Relaxed surfaces of MoTa3W3LaS14 (P-6)

Miller indices refer to the conventional cell with roughly a = 8.6 Å, c = 7.0 Å. A slab's termination, or an adsorbate's site, needn't be the most stable one. Unless it was free, the lattice is the bulk crystal's, which may come from another functional.

A (0001) slab (4 La, 4 Mo, 56 S, 12 Ta and 12 W atoms), relaxed in r2SCAN+rVV10:
88
Lattice="8.5838 0 0 0 14.8676 0 0 0 29.8643" pbc="T T F"
La 4.297 12.39 8.21
S 1.809 0.404 9.77
S 7.364 1.44 9.799
S 4.297 2.529 9.82
S 1.265 3.532 9.823
S 6.716 4.598 9.833
S 3.708 5.67 9.833
S 0.63 6.751 9.833
S 6.134 7.757 9.823
S 3.056 8.795 9.796
S 8.579 9.862 9.814
S 5.619 10.831 9.796
S 2.281 11.993 9.786
S 7.97 13.103 9.76
S 4.948 14.334 9.785
Ta 3.661 10.583 11.338
W 0.52 11.653 11.349
Ta 6.143 12.751 11.327
Ta 3.028 13.832 11.32
Mo 8.567 14.862 11.334
W 5.54 1.145 11.365
W 2.492 2.103 11.356
Ta 7.981 3.179 11.385
W 4.876 4.248 11.388
Ta 1.867 5.318 11.396
Ta 7.358 6.372 11.401
Mo 4.308 7.437 11.385
W 1.24 8.53 11.37
W 6.789 9.487 11.378
S 1.814 0.359 12.893
S 7.36 1.38 12.929
S 4.292 2.48 12.922
S 3.067 8.846 12.927
S 0 9.91 12.924
S 5.562 10.92 12.893
S 2.362 12.026 12.881
S 7.966 13.105 12.903
S 4.91 14.234 12.883
S 1.307 3.461 12.95
S 6.659 4.571 12.964
S 3.716 5.681 12.955
S 0.658 6.825 12.96
S 6.118 7.801 12.963
La 0.005 4.957 14.904
La 4.297 12.39 14.96
S 1.826 0.367 16.901
S 7.359 1.413 16.937
S 4.292 2.477 16.941
S 3.068 8.814 16.936
S 0 9.914 16.942
S 5.599 10.895 16.914
S 2.367 12.004 16.9
S 8.008 13.115 16.909
S 4.95 14.259 16.904
S 1.27 3.487 16.971
S 6.654 4.592 16.983
S 3.674 5.671 16.962
S 0.619 6.8 16.982
S 6.106 7.792 16.972
Mo 0.016 0.003 18.479
W 5.532 1.097 18.494
W 2.498 2.053 18.486
Ta 7.953 3.15 18.526
W 4.811 4.22 18.516
Ta 1.851 5.318 18.537
Ta 7.32 6.398 18.544
Mo 4.275 7.428 18.53
W 1.248 8.579 18.5
W 6.784 9.536 18.508
Ta 3.69 10.613 18.479
W 0.584 11.681 18.477
Ta 6.158 12.751 18.468
Ta 3.067 13.806 18.463
S 1.842 0.323 20.041
S 0.005 9.963 20.044
S 5.557 10.966 20.041
S 2.424 12.032 20.031
S 8 13.104 20.031
S 4.922 14.185 20.032
S 7.348 1.361 20.068
S 4.287 2.428 20.051
S 1.327 3.397 20.068
S 6.573 4.56 20.078
S 3.678 5.67 20.104
S 0.656 6.9 20.079
S 6.101 7.838 20.094
S 3.072 8.874 20.065
La 0.005 4.956 21.654

A (0001) slab (6 La, 6 Mo, 84 S, 18 Ta and 18 W atoms), relaxed in r2SCAN+rVV10 with the first 46 atoms held:
132
Lattice="8.5838 0 0 0 14.8676 0 0 0 36.9764" pbc="T T F"
La 0 4.956 14.932
La 4.292 12.39 14.932
S 1.822 0.366 16.92
S 7.356 1.395 16.92
S 4.292 2.478 16.933
S 1.291 3.472 16.935
S 6.653 4.58 16.935
S 3.698 5.673 16.92
S 0.64 6.816 16.935
S 6.114 7.8 16.92
S 3.064 8.829 16.92
S 0 9.912 16.933
S 5.583 10.906 16.935
S 2.361 12.013 16.935
S 7.989 13.107 16.92
S 4.931 14.25 16.935
Mo 0 0 18.488
W 5.536 1.126 18.488
W 2.499 2.077 18.488
Ta 7.966 3.157 18.488
W 4.841 4.231 18.488
Ta 1.867 5.32 18.488
Ta 7.335 6.39 18.488
Mo 4.292 7.434 18.488
W 1.244 8.559 18.488
W 6.791 9.511 18.488
Ta 3.674 10.591 18.488
W 0.549 11.665 18.488
Ta 6.159 12.754 18.488
Ta 3.043 13.824 18.488
S 4.292 2.478 20.044
S 1.291 3.472 20.041
S 6.653 4.58 20.041
S 0.64 6.816 20.041
S 0 9.912 20.044
S 5.583 10.906 20.041
S 2.361 12.013 20.041
S 4.931 14.25 20.041
S 1.822 0.366 20.056
S 7.356 1.395 20.056
S 3.698 5.673 20.056
S 6.114 7.8 20.056
S 3.064 8.829 20.056
S 7.989 13.107 20.056
La 0 4.956 22.044
La 4.292 12.39 22.044
La 4.294 12.392 8.211
S 1.81 0.401 9.773
S 7.363 1.437 9.797
S 4.298 2.527 9.816
S 1.267 3.53 9.814
S 6.716 4.598 9.823
S 3.71 5.672 9.823
S 0.632 6.755 9.823
S 6.134 7.761 9.816
S 3.057 8.8 9.794
S 8.579 9.865 9.814
S 5.616 10.835 9.801
S 2.281 11.996 9.793
S 7.967 13.103 9.765
S 4.947 14.332 9.791
Ta 3.66 10.584 11.343
Ta 6.141 12.753 11.335
Ta 3.028 13.834 11.328
Mo 8.566 14.864 11.337
W 5.54 1.147 11.364
W 2.492 2.106 11.353
Ta 7.982 3.181 11.376
W 4.877 4.25 11.379
Ta 1.868 5.319 11.385
Ta 7.359 6.373 11.39
Mo 4.309 7.438 11.378
W 1.24 8.53 11.366
W 6.789 9.487 11.377
W 0.517 11.653 11.353
S 1.813 0.366 12.895
S 7.361 1.387 12.927
S 4.291 2.488 12.919
S 1.304 3.469 12.943
S 3.716 5.681 12.945
S 3.066 8.841 12.925
S 0.001 9.904 12.923
S 5.564 10.915 12.899
S 2.356 12.025 12.886
S 7.965 13.107 12.908
S 4.912 14.242 12.891
S 6.663 4.574 12.954
S 0.656 6.817 12.951
S 6.119 7.797 12.956
S 1.828 0.363 24.02
S 3.069 8.821 24.05
S 5.596 10.903 24.034
S 2.371 12.008 24.022
S 8.008 13.114 24.031
S 4.948 14.251 24.026
S 7.358 1.407 24.051
S 4.293 2.47 24.054
S 1.272 3.481 24.078
S 6.648 4.591 24.09
S 3.673 5.674 24.069
S 0.62 6.808 24.086
S 6.105 7.799 24.081
S -0.001 9.921 24.058
Mo 0.017 0.004 25.598
W 5.532 1.096 25.61
W 2.497 2.053 25.6
Ta 7.952 3.15 25.634
W 4.809 4.22 25.623
Ta 1.849 5.319 25.641
Ta 7.32 6.4 25.649
Mo 4.274 7.43 25.64
W 1.248 8.581 25.612
W 6.784 9.539 25.623
Ta 3.69 10.614 25.6
W 0.586 11.684 25.597
Ta 6.16 12.752 25.592
Ta 3.067 13.807 25.587
S 1.842 0.328 27.161
S 7.349 1.366 27.182
S 4.287 2.431 27.163
S 1.324 3.402 27.176
S 6.573 4.562 27.184
S 3.675 5.67 27.211
S 0.655 6.898 27.185
S 6.102 7.835 27.204
S 3.071 8.871 27.18
S 0.006 9.961 27.161
S 5.559 10.964 27.162
S 2.424 12.032 27.154
S 8.002 13.106 27.153
S 4.924 14.189 27.154
La 0.002 4.958 28.765
